Relaxed surfaces of Pd2B (Pnnm)

Miller indices refer to the conventional cell with roughly a = 4.7 Å, b = 5.1 Å, c = 3.1 Å. A slab's termination, or an adsorbate's site, needn't be the most stable one. Unless it was free, the lattice is the bulk crystal's, which may come from another functional.

A (110) slab (8 B and 16 Pd atoms), relaxed in r2SCAN:
24
Lattice="3.1454 0 0 0 6.9712 0 0 0 27.4826" pbc="T T F"
Pd 0 6.405 7.265
Pd 1.573 1.742 8.251
B 0 3.107 8.487
B 1.573 6.582 8.559
Pd 1.573 4.442 8.795
Pd 0 6.813 9.976
Pd 0 2.659 10.604
Pd 1.573 4.961 11.664
B 1.573 2.85 11.997
B 0 6.329 12.022
Pd 1.573 0.739 12.343
Pd 0 3.058 13.394
Pd 0 5.823 14.088
Pd 1.573 1.171 15.139
B 0 2.552 15.461
B 1.573 6.032 15.486
Pd 1.573 3.921 15.818
Pd 0 6.222 16.878
Pd 0 2.069 17.507
Pd 1.573 4.439 18.688
B 1.573 2.3 18.924
B 0 5.775 18.995
Pd 1.573 0.169 19.231
Pd 0 2.477 20.218

A (110) slab with Pd2 beyond the crystal's formula (12 B and 26 Pd atoms), relaxed in r2SCAN:
38
Lattice="3.1454 0 0 0 13.9424 0 0 0 25.3768" pbc="T T F"
Pd 0 13.707 7.288
Pd 0 9.537 7.89
Pd 0 2.446 7.968
Pd 1.573 11.812 8.879
Pd 1.573 4.856 8.959
B 0 6.221 9.15
B 1.573 2.733 9.246
B 1.573 9.711 9.187
B 0 13.208 9.183
Pd 1.573 7.568 9.43
Pd 1.573 0.619 9.641
Pd 0 9.956 10.607
Pd 0 3.029 10.674
Pd 0 5.841 11.291
Pd 0 12.742 11.303
Pd 1.573 8.128 12.309
Pd 1.573 1.176 12.376
B 0 2.55 12.719
B 1.573 6.026 12.688
B 0 9.502 12.657
B 1.573 12.997 12.688
Pd 1.573 10.877 13.001
Pd 1.573 3.925 13.068
Pd 0 6.212 14.086
Pd 0 13.253 14.073
Pd 0 9.023 14.703
Pd 0 2.096 14.77
Pd 1.573 11.433 15.735
Pd 1.573 4.484 15.947
B 1.573 9.32 16.131
B 1.573 2.341 16.189
B 0 5.832 16.227
B 0 12.787 16.194
Pd 1.573 7.196 16.418
Pd 1.573 0.241 16.498
Pd 0 9.606 17.409
Pd 0 2.515 17.487
Pd 0 12.288 18.088

A (110) slab with B beyond the crystal's formula (14 B and 26 Pd atoms), relaxed in r2SCAN:
40
Lattice="3.1454 0 0 0 13.9424 0 0 0 28.1653" pbc="T T F"
Pd 0 0.128 8.712
B 1.573 1.491 8.855
Pd 0 2.893 9.046
Pd 0 9.581 9.365
Pd 1.573 11.87 10.255
Pd 1.573 5.003 10.362
B 1.573 2.862 10.498
B 0 6.35 10.573
B 0 13.181 10.61
B 1.573 9.779 10.659
Pd 1.573 0.687 10.967
Pd 1.573 7.665 10.953
Pd 0 2.976 11.906
Pd 0 9.989 12.088
Pd 0 5.852 12.691
Pd 0 12.76 12.701
Pd 1.573 1.164 13.723
Pd 1.573 8.145 13.828
B 0 2.54 14.008
B 1.573 6.026 14.083
B 1.573 12.997 14.083
B 0 9.512 14.158
Pd 1.573 3.907 14.337
Pd 1.573 10.888 14.442
Pd 0 6.2 15.474
Pd 0 13.235 15.464
Pd 0 2.063 16.078
Pd 0 9.076 16.259
Pd 1.573 4.387 17.213
Pd 1.573 11.365 17.198
B 1.573 2.274 17.507
B 0 5.702 17.592
B 0 12.814 17.555
B 1.573 9.191 17.667
Pd 1.573 7.049 17.803
Pd 1.573 0.182 17.91
Pd 0 2.471 18.8
Pd 0 9.16 19.119
B 1.573 10.561 19.31
Pd 0 11.925 19.453

A (110) slab with Pd2 beyond the crystal's formula (8 B and 18 Pd atoms), relaxed in r2SCAN:
26
Lattice="3.1454 0 0 0 6.9712 0 0 0 28.8481" pbc="T T F"
Pd 0 6.699 7.277
Pd 0 2.424 7.919
Pd 1.573 4.797 8.893
B 1.573 2.703 9.201
B 0 6.198 9.17
Pd 1.573 0.591 9.61
Pd 0 2.987 10.635
Pd 0 5.768 11.298
Pd 1.573 1.146 12.372
B 0 2.518 12.692
B 1.573 6.002 12.677
Pd 1.573 3.89 13.021
Pd 0 6.218 14.073
Pd 0 2.034 14.776
Pd 1.573 4.362 15.828
B 1.573 2.25 16.171
B 0 5.734 16.156
Pd 1.573 0.134 16.476
Pd 0 2.484 17.55
Pd 0 5.265 18.213
Pd 1.573 0.689 19.238
B 1.573 5.549 19.647
B 0 2.054 19.678
Pd 1.573 3.455 19.955
Pd 0 5.827 20.929
Pd 0 1.553 21.571

A (110) slab with Pd2 beyond the crystal's formula (14 B and 30 Pd atoms), relaxed in r2SCAN:
44
Lattice="3.1454 0 0 0 13.9424 0 0 0 27.4826" pbc="T T F"
Pd 0 13.254 7.254
Pd 1.573 1.624 8.288
B 0 3.007 8.559
Pd 1.573 8.527 8.589
B 0 9.877 8.555
B 1.573 13.425 8.551
Pd 1.573 11.269 8.747
Pd 1.573 4.286 8.944
Pd 0 6.495 9.835
Pd 0 13.707 9.957
Pd 0 2.583 10.695
Pd 0 9.548 10.678
Pd 1.573 11.891 11.642
Pd 1.573 4.904 11.728
B 0 6.316 11.845
B 1.573 9.806 12.048
B 0 13.261 11.999
B 1.573 2.802 12.089
Pd 1.573 7.672 12.256
Pd 1.573 0.685 12.364
Pd 0 10.034 13.424
Pd 0 2.979 13.477
Pd 0 5.903 14.005
Pd 0 12.79 14.059
Pd 1.573 8.197 15.118
Pd 1.573 1.21 15.227
B 1.573 6.08 15.393
B 1.573 13.018 15.435
B 0 9.564 15.484
B 0 2.565 15.638
Pd 1.573 3.978 15.755
Pd 1.573 10.933 15.841
Pd 0 6.299 16.788
Pd 0 13.276 16.804
Pd 0 9.118 17.526
Pd 0 2.386 17.647
Pd 1.573 4.596 18.539
Pd 1.573 11.555 18.735
Pd 1.573 0.355 18.893
B 0 5.875 18.924
B 1.573 9.399 18.932
B 0 12.947 18.928
Pd 1.573 7.258 19.194
Pd 0 9.57 20.229
